Relaxed structures: R-3c FeBO3(10-11) on P42/mnm SnO2(100)

2 cells of FeBO3(10-11) on 3 of SnO2(100), with [1-210] along [010]; the film is strained by +3.0% and −3.4% in the plane and +0.0% along its normal. The learned potential PET-MAD placed the film on the substrate, for up to three pairs of terminations. DFT then relaxed up to 6 Å on each side of the interface, with the rest of the substrate held and the rest of the film rigid, and the same atoms of each slab alone.

The interface (18 B, 18 Fe, 102 O and 24 Sn atoms), relaxed in r2SCAN+rVV10:
162
Lattice="0 4.7519 0 -9.6145 0 0 0 0 50.4" pbc="T T F"
O -6.41 1.725 6.613
O -3.206 1.725 6.613
O -0.001 1.725 6.613
Sn -8.013 2.321 7.647
Sn -4.808 2.321 7.647
Sn -1.603 2.321 7.647
O -6.41 3.425 8.507
O -3.205 3.425 8.507
O 0 3.425 8.507
O -8.013 0.973 9.164
O -4.809 0.973 9.164
O -1.604 0.973 9.164
Sn -6.411 0.005 10.049
Sn -3.206 0.005 10.049
Sn -0.001 0.005 10.049
O -8.013 3.822 10.957
O -4.809 3.822 10.957
O -1.604 3.822 10.957
O -6.41 1.451 11.508
O -3.205 1.451 11.508
O 0 1.451 11.508
Sn -8.012 2.376 12.421
Sn -4.807 2.376 12.421
Sn -1.602 2.376 12.421
O -6.41 3.3 13.345
O -3.205 3.3 13.345
O 0 3.3 13.345
O -8.012 0.923 13.874
O -4.807 0.923 13.874
O -1.602 0.923 13.874
Sn -6.41 0 14.797
Sn -3.205 0 14.797
Sn 0 0 14.797
O -8.012 3.828 15.721
O -4.807 3.828 15.721
O -1.602 3.828 15.721
O -6.41 1.452 16.25
O -3.205 1.452 16.25
O 0 1.452 16.25
Sn -8.012 2.376 17.173
Sn -4.807 2.376 17.173
Sn -1.602 2.376 17.173
O -6.41 3.3 18.097
O -3.205 3.3 18.097
O 0 3.3 18.097
O -8.012 0.923 18.625
O -4.807 0.923 18.625
O -1.602 0.923 18.625
Sn -6.41 0 19.549
Sn -3.205 0 19.549
Sn 0 0 19.549
O -8.017 3.806 20.437
O -4.806 3.808 20.408
O -1.598 3.803 20.447
O -6.404 1.418 21.025
O -0.02 1.429 21.04
O -3.184 1.411 21.067
Sn -8.016 2.364 21.905
Sn -4.8 2.415 21.882
Sn -1.599 2.41 21.97
O -6.417 3.393 22.698
O -3.228 3.435 22.73
O -9.583 3.378 22.78
O -8.017 1.066 23.501
O -4.837 1.14 23.461
O -1.536 1.051 23.573
Sn -6.396 4.696 24.229
Sn -3.255 0.086 24.276
Sn -9.563 4.625 24.375
O -1.71 3.632 24.886
O -7.907 3.925 25.235
O -4.824 3.981 25.189
O -2.912 1.272 26.144
Fe -1.942 2.986 26.609
O -0.234 4.161 26.777
O -8.713 1.965 27.01
B -3.359 0.669 27.31
B -8.861 3.271 27.333
O -3.336 4.032 27.374
O -5.836 4.677 28.125
Fe -9.5 0.764 28.276
O -1.25 2.306 28.266
O -3.681 1.417 28.409
Fe -4.803 3.152 28.424
O -8.37 3.86 28.491
O -6.272 2.059 29.131
B -6.209 0.664 29.195
O -1.443 4.478 29.277
B -1.469 3.107 29.359
O -8.837 1.447 30.043
O -4.008 3.805 30.074
Fe -2.853 0.737 30.232
Fe -7.654 3.112 30.187
O -6.515 0.03 30.403
O -1.763 2.42 30.508
B -9.125 0.734 31.193
O -4.335 1.719 31.177
B -4.321 3.098 31.219
O -9.129 4.102 31.189
O -2.114 0.035 31.977
O -6.921 2.411 31.977
Fe -5.771 0.733 32.165
Fe -0.964 3.108 32.165
O -9.432 1.428 32.352
O -4.625 3.804 32.352
B -2.423 0.74 33.125
O -2.444 2.135 33.121
B -7.231 3.116 33.125
O -7.251 4.511 33.121
O -5.056 1.425 33.903
O -0.249 3.801 33.903
Fe -8.692 0.732 34.09
Fe -3.885 3.108 34.09
O -2.717 0.041 34.277
O -7.524 2.417 34.277
B -5.35 0.725 35.054
O -0.517 1.707 35.057
B -0.543 3.101 35.054
O -5.325 4.083 35.057
O -7.955 0.035 35.828
O -3.148 2.411 35.828
Fe -1.998 0.733 36.016
Fe -6.805 3.108 36.016
O -5.659 1.428 36.203
O -0.852 3.804 36.203
B -8.265 0.74 36.976
O -8.285 2.135 36.972
B -3.457 3.116 36.976
O -3.478 4.511 36.972
O -1.283 1.425 37.754
O -6.09 3.801 37.754
Fe -4.919 0.732 37.941
Fe -0.112 3.108 37.941
O -8.558 0.041 38.128
O -3.751 2.417 38.128
B -1.583 0.713 38.873
O -6.365 1.698 38.916
B -6.385 3.088 38.891
O -1.543 4.076 38.916
O -4.106 0.049 39.512
O -8.972 2.386 39.67
Fe -3.013 3.115 39.831
Fe -7.851 0.712 39.919
O -1.913 1.424 40.01
O -6.668 3.805 40.041
B -4.407 0.721 40.661
O -4.412 2.109 40.805
B -9.302 3.016 40.886
O -9.24 4.431 40.931
Fe -1.111 0.776 41.616
O -7.012 1.437 41.611
Fe -5.992 3.061 41.717
O -2.186 3.838 41.651
O -4.623 4.65 41.714
O -0.06 2.272 41.943
B -6.511 0.723 42.712
O -2.508 1.742 42.85
B -2.594 3.156 42.808
O -6.788 4.181 42.947
Fe -3.968 0.636 43.336
O -5.591 1.509 43.466
O -3.151 3.827 43.85

The strained slab of R-3c FeBO3(10-11) alone (18 B, 18 Fe and 54 O atoms), relaxed in r2SCAN+rVV10:
90
Lattice="0 4.7519 0 -9.6145 0 0 0 0 30.72" pbc="T T F"
O -2.662 1.426 6.544
O -0.2 3.947 6.949
Fe -1.881 3.069 6.976
O -8.601 1.876 7.426
O -3.379 4.119 7.515
B -3.266 0.774 7.572
B -8.891 3.166 7.676
O -5.85 4.668 8.447
Fe -9.495 0.717 8.584
O -1.225 2.292 8.618
O -3.682 1.444 8.717
Fe -4.771 3.176 8.731
O -8.419 3.842 8.799
B -6.202 0.673 9.509
O -6.249 2.071 9.454
O -1.462 4.476 9.555
B -1.462 3.105 9.69
O -8.834 1.451 10.35
O -3.994 3.827 10.38
Fe -2.857 0.762 10.531
Fe -7.638 3.113 10.492
O -6.515 0.043 10.719
O -1.764 2.436 10.842
B -9.118 0.744 11.503
O -4.327 1.739 11.485
B -4.309 3.118 11.526
O -9.122 4.111 11.495
O -2.1 0.053 12.284
O -6.907 2.429 12.284
Fe -5.757 0.751 12.472
Fe -0.95 3.127 12.472
O -9.418 1.447 12.659
O -4.611 3.823 12.659
B -2.409 0.759 13.432
O -2.43 2.154 13.428
B -7.217 3.135 13.432
O -7.237 4.53 13.428
O -5.042 1.444 14.21
O -0.235 3.82 14.21
Fe -8.678 0.75 14.397
Fe -3.871 3.126 14.397
O -2.703 0.059 14.584
O -7.51 2.435 14.584
B -5.336 0.743 15.361
O -0.503 1.725 15.364
B -0.529 3.119 15.361
O -5.311 4.101 15.364
O -7.941 0.053 16.135
O -3.134 2.429 16.135
Fe -1.984 0.751 16.323
Fe -6.791 3.127 16.323
O -5.645 1.447 16.51
O -0.838 3.823 16.51
B -8.251 0.759 17.283
O -8.271 2.154 17.279
B -3.443 3.135 17.283
O -3.464 4.53 17.279
O -1.269 1.444 18.061
O -6.076 3.82 18.061
Fe -4.905 0.75 18.248
Fe -0.098 3.126 18.248
O -8.544 0.059 18.435
O -3.737 2.435 18.435
B -1.569 0.732 19.18
O -6.351 1.716 19.223
B -6.371 3.107 19.198
O -1.529 4.095 19.224
O -4.092 0.068 19.819
O -8.958 2.404 19.978
Fe -2.999 3.133 20.138
Fe -7.837 0.73 20.226
O -1.898 1.443 20.317
O -6.654 3.824 20.349
B -4.393 0.739 20.968
O -4.398 2.127 21.112
B -9.288 3.035 21.193
O -9.226 4.449 21.238
Fe -1.097 0.795 21.924
O -6.998 1.455 21.919
Fe -5.978 3.079 22.024
O -2.172 3.857 21.959
O -4.609 4.669 22.021
O -0.046 2.291 22.25
B -6.497 0.741 23.019
B -2.579 3.174 23.116
O -2.494 1.76 23.157
O -6.774 4.199 23.254
Fe -3.954 0.655 23.643
O -5.577 1.527 23.773
O -3.137 3.846 24.157
